Relaxed structures from a DFT study of the etch step (*O)2SiF2 + FNO(g) → (*O)SiF3 + *ONO (FNO breaking the Si-O back bond; once the site has reacted with 1 HF) on α-cristobalite SiO2(101) with 4.9 F per nm²

They can include metastable forms, forms that only their symmetry keeps from distorting, and reference structures, such as a clean host or a free molecule. Many lattices were held, and may come from another functional. Learned potentials proposed many of the starting structures, and made any amorphous part.

A slab (10 F, 9 H, 1 N, 57 O and 32 Si atoms), relaxed in r2SCAN+rVV10 with the first 40 atoms held:
109
Lattice="12.8567 0 0 -2.0524 12.6918 0 0 0 25" pbc="T T F"
H 7.08 2.814 6
H 3.353 5.987 6
H -0.375 9.16 6
H 8.755 12.333 6
H 1.73 0.184 6.474
H 10.859 3.357 6.474
H 7.132 6.53 6.474
H 3.405 9.703 6.474
O 5.86 1.102 7.332
O 2.133 4.275 7.332
O 11.262 7.448 7.332
O 7.535 10.621 7.332
Si 6.589 2.542 7.355
Si 2.862 5.715 7.355
Si -0.866 8.888 7.355
Si 8.264 12.061 7.355
Si 2.254 0.295 7.843
O 9.267 0.518 7.774
Si 11.383 3.467 7.843
O 5.539 3.691 7.774
Si 7.656 6.64 7.843
O 1.812 6.864 7.774
Si 3.929 9.813 7.843
O 10.941 10.037 7.774
O 0 2.816 7.898
O 9.129 5.989 7.898
O 5.402 9.162 7.898
O 1.675 12.335 7.898
Si 5.232 0.017 8.345
O 2.383 1.84 8.29
Si 1.505 3.19 8.345
O 11.512 5.013 8.29
Si 10.634 6.363 8.345
O 7.785 8.186 8.29
Si 6.907 9.536 8.345
O 4.058 11.358 8.29
O 7.806 2.577 8.414
O 4.078 5.75 8.414
O 0.351 8.923 8.414
O 9.481 12.096 8.414
Si 9.1 1.714 8.848
Si 5.377 4.892 8.847
Si 1.651 8.065 8.845
Si 10.779 11.239 8.844
O 10.406 2.671 8.87
O 6.683 5.844 8.867
O 2.952 9.023 8.866
O -0.774 12.197 8.868
O 5.222 0.644 9.839
O 1.542 3.868 9.809
O 10.667 7.005 9.829
O 6.97 10.177 9.821
O 8.89 1.108 10.337
O 5.187 4.292 10.337
O 1.465 7.457 10.328
O 10.594 10.646 10.331
Si 1.086 3.611 11.33
Si 10.158 6.733 11.336
O 5.779 8.383 11.296
Si 6.396 9.88 11.305
Si 4.74 0.427 11.361
O 0.514 2.11 11.408
O 9.472 5.27 11.355
O 2.005 11.671 11.509
O 11.175 0.7 11.587
Si 9.669 1.255 11.74
O 5.188 10.862 11.69
O 3.662 1.553 11.799
O 7.34 3.782 11.802
Si 5.864 4.428 11.803
O -0.031 4.687 11.769
O 3.6 6.957 11.828
Si 2.123 7.607 11.8
O 9.086 7.858 11.769
O -0.13 10.123 11.816
Si -1.609 10.771 11.805
H 5.311 11.807 11.851
O 9.724 2.794 12.221
O 2.261 9.157 12.221
O 6.11 0.615 12.27
Si 12.612 0.982 12.256
O 2.358 3.783 12.31
Si 8.832 4.131 12.292
O 5.987 5.968 12.257
Si 5.105 7.313 12.285
O 7.648 9.987 12.336
O -1.442 12.317 12.253
O 11.406 6.804 12.358
Si 1.35 10.471 12.353
Si 3.551 2.821 12.795
Si -0.174 5.928 12.799
O 1.16 6.826 12.83
Si 8.927 9.109 12.785
O 10.275 9.988 12.817
O 8.928 0.338 12.851
O 4.943 3.62 12.855
F 12.423 1.495 13.734
F 5.1 7.887 13.75
N 6.136 0.556 13.818
F 8.814 4.647 13.778
F 1.27 10.892 13.867
F 3.227 2.319 14.248
F -0.413 5.373 14.246
F 8.677 8.57 14.237
O 5.123 0.319 14.3
Si 7.124 12.451 14.328
F 8.575 11.864 14.452
F 6.086 11.321 14.63
F 9.016 0.894 15.392

A slab (10 F, 9 H, 1 N, 57 O and 32 Si atoms), relaxed in r2SCAN+rVV10 with the first 40 atoms held:
109
Lattice="12.8567 0 0 -2.0524 12.6918 0 0 0 25" pbc="T T F"
H 7.08 2.814 6
H 3.353 5.987 6
H -0.375 9.16 6
H 8.755 12.333 6
H 1.73 0.184 6.474
H 10.859 3.357 6.474
H 7.132 6.53 6.474
H 3.405 9.703 6.474
O 5.86 1.102 7.332
O 2.133 4.275 7.332
O 11.262 7.448 7.332
O 7.535 10.621 7.332
Si 6.589 2.542 7.355
Si 2.862 5.715 7.355
Si -0.866 8.888 7.355
Si 8.264 12.061 7.355
Si 2.254 0.294 7.843
O 9.266 0.518 7.774
Si 11.383 3.467 7.843
O 5.539 3.691 7.774
Si 7.656 6.64 7.843
O 1.812 6.864 7.774
Si 3.929 9.813 7.843
O 10.942 10.037 7.774
O 0 2.816 7.898
O 9.129 5.989 7.898
O 5.402 9.162 7.898
O 1.675 12.335 7.898
Si 5.232 0.017 8.345
O 2.383 1.84 8.29
Si 1.505 3.19 8.345
O 11.512 5.013 8.29
Si 10.634 6.363 8.345
O 7.785 8.186 8.29
Si 6.907 9.536 8.345
O 4.058 11.358 8.29
O 7.806 2.577 8.414
O 4.078 5.75 8.414
O 0.351 8.923 8.414
O 9.48 12.096 8.414
Si 9.099 1.714 8.847
Si 5.377 4.891 8.849
Si 1.651 8.065 8.844
Si 10.78 11.238 8.846
O 10.406 2.669 8.872
O 6.683 5.842 8.869
O 2.953 9.022 8.867
O -0.775 12.198 8.868
O 5.252 0.664 9.834
O 1.535 3.873 9.805
O 10.663 6.998 9.833
O 6.959 10.174 9.824
O 8.879 1.109 10.336
O 5.182 4.289 10.338
O 1.461 7.461 10.328
O 10.602 10.641 10.333
Si 4.696 0.381 11.319
Si 1.085 3.601 11.324
O 9.458 5.252 11.346
Si 10.148 6.715 11.336
O 5.813 8.322 11.267
Si 6.385 9.839 11.302
O 1.928 11.627 11.308
O 0.516 2.096 11.392
O 11.17 0.698 11.574
Si 9.663 1.245 11.737
O 5.148 10.773 11.701
O 3.625 1.503 11.781
O 7.326 3.759 11.814
Si 5.844 4.397 11.812
O -0.03 4.671 11.78
O 3.592 6.963 11.828
Si 2.115 7.611 11.801
O 9.073 7.833 11.774
Si -1.624 10.76 11.819
O -0.152 10.1 11.875
H 5.213 11.694 11.989
Si 12.606 0.978 12.247
O 9.712 2.781 12.229
O 2.25 9.161 12.224
O 2.367 3.764 12.29
Si 8.821 4.119 12.291
O 5.951 5.927 12.299
Si 5.104 7.295 12.28
O 7.632 9.962 12.337
Si 1.355 10.489 12.292
O -1.459 12.307 12.265
O 5.986 0.431 12.351
O 11.394 6.779 12.362
Si 3.529 2.768 12.787
O 4.934 3.549 12.844
Si -0.176 5.918 12.803
O 1.151 6.825 12.826
Si 8.91 9.085 12.787
O 10.255 9.967 12.816
O 8.93 0.321 12.852
F 12.412 1.512 13.717
F 5.109 7.909 13.729
N 5.581 0.857 13.806
F 8.806 4.643 13.775
F 1.398 11.062 13.762
F 3.151 2.291 14.235
F 8.662 8.549 14.241
F -0.407 5.371 14.255
F 8.679 11.836 14.34
Si 7.221 12.419 14.306
O 6.469 0.778 14.517
F 6.206 11.285 14.659
F 9.193 0.852 15.39
